Relaxed structures: Pnma CaZrO3(001) on Pnma LaRhO3(001)

1 cell of CaZrO3(001) on 1 of LaRhO3(001), with [100] along [100]; the film is strained by −0.8% and −1.5% in the plane and +0.9% along its normal. The learned potential PET-MAD placed the film on the substrate, for up to three pairs of terminations. DFT then relaxed up to 6 Å on each side of the interface, with the rest of the substrate held and the rest of the film rigid, and the same atoms of each slab alone.

The interface (14 Ca, 16 La, 90 O, 16 Rh and 14 Zr atoms), relaxed in r2SCAN+rVV10:
150
Lattice="5.7208 0 0 0 7.8813 0 0 0 53.76" pbc="T T F"
O 0.982 4.111 6.556
O 0.984 7.739 6.554
O 2.727 1.978 7.07
La 0.284 1.984 7.372
La 5.539 5.925 7.356
Rh 2.677 0.033 7.571
Rh 2.677 3.927 7.574
O 3.069 5.92 7.772
O 4.553 0.377 8.524
O 4.543 3.576 8.528
O 1.75 0.349 9.286
O 1.717 3.548 9.262
O 0.168 5.913 9.65
La 3.262 1.971 10.123
Rh 5.713 0.002 10.201
Rh 5.709 3.942 10.202
La 2.562 5.909 10.248
O 5.594 1.973 10.766
O 3.999 4.339 11.295
O 4.007 7.477 11.298
O 1.146 4.331 11.894
O 1.146 7.491 11.894
O 2.73 1.97 12.435
La 5.374 5.911 12.889
Rh 2.86 0 12.972
Rh 2.86 3.941 12.972
La 0.347 1.97 13.054
O 2.991 5.911 13.508
O 4.575 0.39 14.049
O 4.575 3.55 14.049
O 1.715 0.39 14.651
O 1.715 3.55 14.651
O 0.131 5.911 15.192
La 3.208 1.97 15.646
Rh 0 0 15.728
Rh 0 3.941 15.728
La 2.513 5.911 15.811
O 5.59 1.97 16.265
O 4.006 4.331 16.806
O 4.006 7.491 16.806
O 1.146 4.331 17.408
O 1.146 7.491 17.408
O 2.73 1.97 17.948
La 5.374 5.911 18.402
Rh 2.86 0 18.485
Rh 2.86 3.941 18.485
La 0.347 1.97 18.568
O 2.991 5.911 19.022
O 4.575 0.39 19.563
O 4.575 3.55 19.563
O 1.715 0.39 20.165
O 1.715 3.55 20.165
O 0.131 5.911 20.705
Rh 0 0 21.242
La 3.208 1.97 21.159
Rh 0 3.941 21.242
La 2.513 5.911 21.325
O 5.59 1.97 21.779
O 4.006 4.331 22.32
O 4.006 7.491 22.32
O 1.148 4.321 22.918
O 1.149 7.501 22.918
O 2.728 1.97 23.469
La 5.378 5.912 23.893
Rh 2.861 0.006 23.994
Rh 2.86 3.935 23.994
La 0.345 1.971 24.104
O 2.997 5.911 24.494
O 4.572 0.382 25.08
O 4.571 3.558 25.08
O 1.716 0.369 25.69
O 1.715 3.57 25.689
O 0.138 5.911 26.189
La 3.217 1.971 26.651
Rh 5.702 3.974 26.771
La 2.53 5.911 26.766
Rh 5.702 7.848 26.771
O 5.53 1.97 27.312
O 4.044 4.31 27.911
O 4.045 7.512 27.912
O 1.181 4.359 28.408
O 1.18 7.461 28.409
O 2.607 1.97 28.986
Ca 5.434 5.908 29.359
Ca 0.24 1.967 29.506
Zr 2.847 0.005 29.61
Zr 2.847 3.934 29.611
O 3.098 5.911 30.155
O 4.567 0.487 30.674
O 4.572 3.454 30.671
O 1.734 0.44 31.285
O 1.738 3.503 31.288
O 0.228 5.911 31.684
Ca 3.154 1.968 32.309
Zr 5.705 3.943 32.347
Zr 5.705 7.876 32.347
Ca 2.548 5.909 32.436
O 5.47 1.97 32.985
O 3.995 4.401 33.468
O 3.994 7.42 33.468
O 1.129 4.393 34.047
O 1.129 7.428 34.047
O 2.604 1.97 34.54
Ca 5.415 5.91 35.091
Zr 2.847 0 35.161
Ca 0.278 1.97 35.229
Zr 2.846 3.94 35.16
O 3.089 5.91 35.781
O 4.565 0.452 36.275
O 4.564 3.487 36.273
O 1.705 0.452 36.856
O 1.703 3.487 36.856
O 0.229 5.91 37.35
Ca 3.139 1.97 37.901
Zr 5.708 0 37.97
Zr 5.707 3.94 37.97
Ca 2.555 5.911 38.039
O 5.464 1.97 38.591
O 3.99 4.393 39.083
O 3.989 7.428 39.084
O 1.129 4.393 39.666
O 1.129 7.428 39.666
O 2.604 1.97 40.159
Ca 5.415 5.91 40.711
Zr 2.847 0 40.78
Ca 0.278 1.97 40.849
Zr 2.846 3.94 40.78
O 3.089 5.91 41.4
O 4.565 0.452 41.895
O 4.564 3.487 41.893
O 1.68 0.48 42.448
O 1.678 3.459 42.447
O 0.224 5.91 42.982
Ca 3.157 1.971 43.471
Zr 0.027 0.001 43.62
Zr 0.027 3.939 43.619
Ca 2.54 5.911 43.622
O 5.415 1.97 44.25
O 3.876 4.288 44.574
O 3.878 7.528 44.577
O 1.198 4.304 45.248
O 1.199 7.519 45.248
O 2.571 1.971 46.449
Zr 3.12 4.014 46.382
Zr 3.121 7.809 46.383
Ca 0.219 1.972 46.479
Ca 0.275 5.913 46.698
O 2.599 5.912 47.067
O 4.873 0.057 47.211
O 4.87 3.884 47.21

The strained slab of Pnma CaZrO3(001) alone (14 Ca, 42 O and 14 Zr atoms), relaxed in r2SCAN+rVV10:
70
Lattice="5.7208 0 0 0 7.8813 0 0 0 32" pbc="T T F"
O 0.834 3.996 6.761
O 0.835 7.828 6.758
O 3.107 1.971 6.907
Ca 5.43 1.97 7.277
O 3.126 5.911 7.519
Ca 5.482 5.914 7.497
Zr 2.586 0.073 7.586
Zr 2.586 3.868 7.587
O 4.495 0.355 8.725
O 4.493 3.582 8.727
O 1.816 0.361 9.39
O 1.816 3.581 9.391
O 0.29 5.911 9.721
Ca 3.167 1.971 10.341
Zr 5.679 3.941 10.356
Zr 5.679 7.88 10.357
Ca 2.54 5.91 10.507
O 5.483 1.97 10.983
O 4.018 4.421 11.518
O 4.019 7.4 11.518
O 1.133 4.393 12.079
O 1.134 7.428 12.08
O 2.608 1.97 12.573
Ca 5.42 5.91 13.124
Zr 2.852 -0.001 13.193
Zr 2.851 3.94 13.193
Ca 0.282 1.97 13.262
O 3.094 5.91 13.813
O 4.569 0.452 14.308
O 4.569 3.487 14.306
O 1.709 0.452 14.889
O 1.708 3.487 14.889
O 0.234 5.91 15.383
Ca 3.143 1.97 15.934
Zr 5.712 -0.001 16.003
Zr 5.711 3.94 16.003
Ca 2.559 5.91 16.072
O 5.469 1.97 16.623
O 3.994 4.393 17.116
O 3.994 7.428 17.117
O 1.133 4.393 17.699
O 1.134 7.428 17.699
O 2.608 1.97 18.192
Ca 5.42 5.91 18.744
Zr 2.852 -0.001 18.813
Zr 2.851 3.94 18.812
Ca 0.282 1.97 18.882
O 3.094 5.91 19.433
O 4.569 0.452 19.927
O 4.569 3.487 19.926
O 1.684 0.48 20.481
O 1.683 3.459 20.48
O 0.228 5.91 21.015
Ca 3.161 1.971 21.504
Zr 0.032 0.001 21.652
Zr 0.031 3.938 21.651
Ca 2.544 5.911 21.655
O 5.42 1.969 22.283
O 3.881 4.288 22.607
O 3.883 7.528 22.61
O 1.202 4.304 23.281
O 1.204 7.518 23.281
Zr 3.124 4.014 24.415
Zr 3.125 7.809 24.416
Ca 0.224 1.972 24.512
O 2.575 1.971 24.482
Ca 0.279 5.913 24.731
O 2.604 5.912 25.1
O 4.878 0.057 25.244
O 4.875 3.883 25.243
